Relaxed structures: P63/mcm Hf5Al3N(10-10) on Fm-3m Au(100)

3 cells of Hf5Al3N(10-10) on 16 of Au(100), with [1-210] along [001]; the film is strained by +2.4% and −2.6% in the plane and +0.4% along its normal. The learned potential PET-MAD placed the film on the substrate, for up to three pairs of terminations. DFT then relaxed up to 6 Å on each side of the interface, with the rest of the substrate held and the rest of the film rigid, and the same atoms of each slab alone.

The interface (36 Al, 96 Au, 60 Hf and 12 N atoms), relaxed in r2SCAN+rVV10:
204
Lattice="5.8147 5.8147 0 -11.6294 11.6294 0 0 0 38.4" pbc="T T F"
Au -1.451 4.355 6.795
Au 1.456 4.355 6.795
Au -4.358 7.262 6.795
Au -1.451 7.262 6.795
Au 1.456 7.262 6.795
Au 4.364 7.262 6.795
Au -7.266 10.17 6.795
Au -4.358 10.17 6.795
Au -1.451 10.17 6.795
Au 1.456 10.17 6.795
Au -10.173 13.077 6.795
Au -7.266 13.077 6.795
Au -4.358 13.077 6.795
Au -1.451 13.077 6.795
Au -7.266 15.984 6.795
Au -4.358 15.984 6.795
Au 0.001 2.9 8.832
Au -2.906 5.807 8.832
Au 0.001 5.807 8.832
Au 2.908 5.807 8.832
Au -5.814 8.715 8.832
Au -2.906 8.715 8.832
Au 0.001 8.715 8.832
Au 2.908 8.715 8.832
Au -8.721 11.622 8.832
Au -5.814 11.622 8.832
Au -2.906 11.622 8.832
Au 0.001 11.622 8.832
Au -8.721 14.529 8.832
Au -5.814 14.529 8.832
Au -2.906 14.529 8.832
Au -5.814 17.437 8.832
Au -1.447 1.457 10.899
Au -4.354 4.364 10.899
Au -1.447 4.364 10.899
Au 1.46 4.364 10.899
Au -7.262 7.271 10.899
Au -4.354 7.271 10.899
Au -1.447 7.271 10.899
Au 1.46 7.271 10.899
Au -10.169 10.179 10.899
Au -7.262 10.179 10.899
Au -4.354 10.179 10.899
Au -1.447 10.179 10.899
Au -10.169 13.086 10.899
Au -7.262 13.086 10.899
Au -4.354 13.086 10.899
Au -7.262 15.993 10.899
Au 2.985 5.841 12.949
Au -3.034 8.591 12.924
Au -0.06 8.705 12.947
Au -2.922 11.565 12.95
Au -11.486 11.768 12.924
Au -5.785 14.608 12.948
Au -2.774 2.923 13.004
Au 0.113 3.017 12.965
Au 3.011 3.009 13.011
Au -3.006 5.712 12.965
Au -0.117 5.808 13.001
Au -5.913 8.623 12.96
Au -8.705 8.849 12.999
Au -5.817 11.512 13.001
Au -0.089 11.538 13.011
Au -8.607 11.74 12.961
Au 1.461 7.273 14.778
Au -4.353 13.089 14.783
Au -1.764 9.861 14.939
Au -6.939 16.31 14.939
Au -1.116 1.726 15.058
Au 1.447 4.496 15.075
Au -4.604 7.024 15.114
Au -1.773 7 15.057
Au -4.627 9.853 15.051
Au 1.471 10.05 15.077
Au -9.89 10.508 15.053
Au -7.129 13.073 15.073
Au -1.576 13.108 15.07
Au -9.916 13.338 15.116
Au -1.446 4.364 15.84
Au -7.258 10.182 15.859
Au 2.975 6.57 16.926
Au -0.053 7.979 16.925
Au -3.664 11.565 16.93
Au -5.042 14.612 16.93
Au 3.461 3.46 16.961
Au -0.545 11.097 16.959
Au 0.356 2.491 17.463
Au -3.245 6.243 17.46
Au -5.378 8.387 17.461
Au -9.142 11.973 17.462
Au -3.475 3.526 17.683
Au 0.584 5.208 17.682
Au 5.529 5.533 17.668
Au -8.094 8.129 17.685
Au -2.607 9.016 17.669
Au -6.426 12.233 17.686
Al -1.655 2.141 18.867
Al -5.371 6.26 18.948
Al -1.236 6.592 18.867
Al -9.465 9.962 18.871
Al -5.053 10.399 18.87
Al -9.145 14.099 18.948
Hf 3.263 5.198 19.381
Hf 1.462 7.274 19.408
Hf -0.34 9.349 19.381
Hf -2.284 11.284 19.378
Hf -4.353 13.088 19.416
Hf -6.42 14.894 19.378
Hf 0.144 4.019 20.232
Hf -3.034 4.714 20.232
Hf -3.635 7.994 20.217
Hf -6.914 8.594 20.235
Hf -7.605 11.768 20.236
Hf -10.885 12.368 20.217
Hf -1.81 2.053 21.731
N 0.453 2.385 21.745
Hf -5.618 6.008 21.707
N -3.343 6.347 21.745
Hf -1.08 6.679 21.731
N -5.278 8.284 21.747
Al -1.966 9.662 21.715
Hf -9.571 9.814 21.733
Hf -4.948 10.548 21.733
N -9.241 12.077 21.747
Hf -8.901 14.354 21.707
Al -6.738 16.515 21.715
N -1.445 4.366 21.767
Al 1.834 5.724 21.753
Al 1.09 8.823 21.753
N -7.259 10.181 21.773
Al -2.797 12.713 21.755
Al -5.907 13.464 21.755
Hf 0.155 4.027 23.337
Hf -3.044 4.705 23.337
Hf -3.677 7.95 23.332
Hf -6.919 8.58 23.34
Hf -7.599 11.782 23.34
Hf -10.841 12.412 23.332
Hf 3.401 5.336 24.068
Hf 1.463 7.274 24.072
Hf -0.475 9.213 24.068
Hf -2.414 11.151 24.072
Hf -4.352 13.089 24.068
Hf -6.29 15.027 24.072
Al -1.65 2.216 24.554
Al 2.638 2.639 24.553
Al -5.526 6.092 24.554
Al -1.239 6.516 24.553
Al -9.403 9.969 24.554
Al -5.115 10.392 24.553
Al 1.258 5.125 25.912
Al 5.544 5.548 25.91
Al -2.618 9.002 25.912
Al 1.668 9.424 25.91
Al -6.495 12.878 25.912
Al -2.209 13.301 25.91
Hf 0.493 2.428 26.395
Hf -1.445 4.365 26.39
Hf -3.383 6.304 26.395
Hf -5.322 8.241 26.39
Hf -7.26 10.181 26.395
Hf -9.198 12.118 26.39
Hf 3.08 6.953 27.127
Hf -0.153 7.594 27.124
Hf -0.797 10.83 27.127
Hf -4.03 11.47 27.124
Hf -4.673 14.706 27.127
Hf -7.906 15.347 27.124
Al -1.054 2.82 28.737
Hf 1.118 4.988 28.734
N 3.398 5.334 28.701
Hf 5.678 5.676 28.733
Al -1.834 5.906 28.736
Al -4.93 6.697 28.737
N 1.459 7.273 28.701
Hf -2.758 8.865 28.734
N -0.479 9.21 28.701
Hf 1.802 9.553 28.733
Al -5.711 9.783 28.736
Al -8.806 10.573 28.737
N -2.418 11.149 28.701
Hf -6.635 12.741 28.734
N -4.355 13.087 28.701
Hf -2.074 13.429 28.733
Al -9.587 13.659 28.736
N -6.294 15.026 28.701
Hf 3.075 6.958 30.249
Hf -0.802 10.834 30.249
Hf -4.678 14.711 30.249
Hf 3.713 3.719 30.251
Hf -0.163 7.595 30.251
Hf -4.04 11.472 30.251
Hf 0.503 2.435 31.076
Hf -1.454 4.357 31.08
Hf -3.373 6.311 31.076
Hf -5.331 8.233 31.08
Hf -7.25 10.188 31.076
Hf -9.207 12.11 31.08
Al 1.295 5.19 31.613
Al 5.483 5.502 31.613
Al -2.582 9.066 31.613
Al 1.607 9.378 31.613
Al -6.458 12.942 31.613
Al -2.27 13.255 31.613

The strained slab of P63/mcm Hf5Al3N(10-10) alone (36 Al, 60 Hf and 12 N atoms), relaxed in r2SCAN+rVV10:
108
Lattice="5.8147 5.8147 0 -11.6294 11.6294 0 0 0 25.92" pbc="T T F"
Al -1.642 2.234 6.597
Al 2.625 2.628 6.597
Al -5.518 6.109 6.596
Al -1.251 6.506 6.596
Al -9.395 9.986 6.597
Al -5.127 10.382 6.596
Hf 3.407 5.338 7.17
Hf 1.461 7.269 7.162
Hf -0.469 9.215 7.171
Hf -2.415 11.146 7.16
Hf -4.346 13.09 7.172
Hf -6.292 15.021 7.162
Hf 0.175 4.046 7.928
Hf -3.061 4.686 7.928
Hf -3.701 7.923 7.928
Hf -6.938 8.562 7.928
Hf -7.579 11.8 7.928
Hf -10.815 12.438 7.928
Hf -1.78 2.087 9.471
N 0.495 2.427 9.466
N -1.442 4.366 9.466
Al 1.849 5.722 9.482
Hf -5.657 5.964 9.471
N -3.381 6.304 9.466
Hf -1.104 6.644 9.47
N -5.319 8.242 9.466
Al 1.083 8.822 9.482
Al -2.028 9.6 9.482
Hf -9.534 9.84 9.471
N -7.258 10.18 9.466
Hf -4.981 10.52 9.47
N -9.195 12.118 9.466
Al -2.792 12.697 9.482
Al -5.905 13.475 9.483
Hf -8.857 14.396 9.47
Al -6.67 16.575 9.482
Hf 0.168 4.038 11.059
Hf -3.051 4.692 11.059
Hf -3.708 7.914 11.059
Hf -6.928 8.569 11.059
Hf -7.585 11.79 11.059
Hf -10.804 12.445 11.059
Hf 3.404 5.336 11.796
Hf 1.466 7.274 11.8
Hf -0.472 9.212 11.796
Hf -2.411 11.15 11.8
Hf -4.349 13.088 11.796
Hf -6.287 15.027 11.8
Al -1.647 2.215 12.282
Al 2.64 2.638 12.281
Al -5.524 6.091 12.282
Al -1.236 6.515 12.281
Al -9.4 9.968 12.282
Al -5.113 10.391 12.281
Al 1.261 5.124 13.64
Al 5.547 5.547 13.639
Al -2.616 9.001 13.64
Al 1.671 9.424 13.639
Al -6.492 12.877 13.64
Al -2.206 13.3 13.639
Hf 0.496 2.427 14.124
Hf -1.442 4.364 14.118
Hf -3.381 6.303 14.124
Hf -5.319 8.241 14.118
Hf -7.257 10.18 14.124
Hf -9.195 12.117 14.118
Hf 3.083 6.953 14.855
Hf -0.151 7.593 14.852
Hf -0.794 10.829 14.855
Hf -4.027 11.47 14.852
Hf -4.67 14.705 14.855
Hf -7.904 15.346 14.852
N 3.4 5.333 16.429
N 1.461 7.272 16.429
N -0.476 9.209 16.429
N -2.415 11.149 16.429
N -4.353 13.086 16.429
N -6.291 15.025 16.429
Al -1.051 2.819 16.465
Hf 1.121 4.988 16.462
Al -1.832 5.905 16.465
Al -4.927 6.696 16.465
Hf -2.755 8.864 16.462
Hf 1.805 9.552 16.461
Al -5.708 9.782 16.465
Al -8.804 10.572 16.465
Hf -6.632 12.741 16.462
Hf -2.072 13.428 16.461
Al -9.585 13.658 16.465
Hf -5.948 17.305 16.461
Hf 3.716 3.718 17.979
Hf 3.077 6.957 17.977
Hf -0.161 7.595 17.979
Hf -0.799 10.833 17.977
Hf -4.037 11.471 17.979
Hf -4.676 14.71 17.977
Hf 0.506 2.434 18.805
Hf -1.452 4.356 18.808
Hf -3.371 6.311 18.805
Hf -5.328 8.232 18.808
Hf -7.247 10.187 18.805
Hf -9.205 12.109 18.808
Al 1.297 5.189 19.341
Al 5.486 5.501 19.341
Al -2.579 9.065 19.341
Al 1.609 9.377 19.341
Al -6.456 12.942 19.341
Al -2.267 13.254 19.341
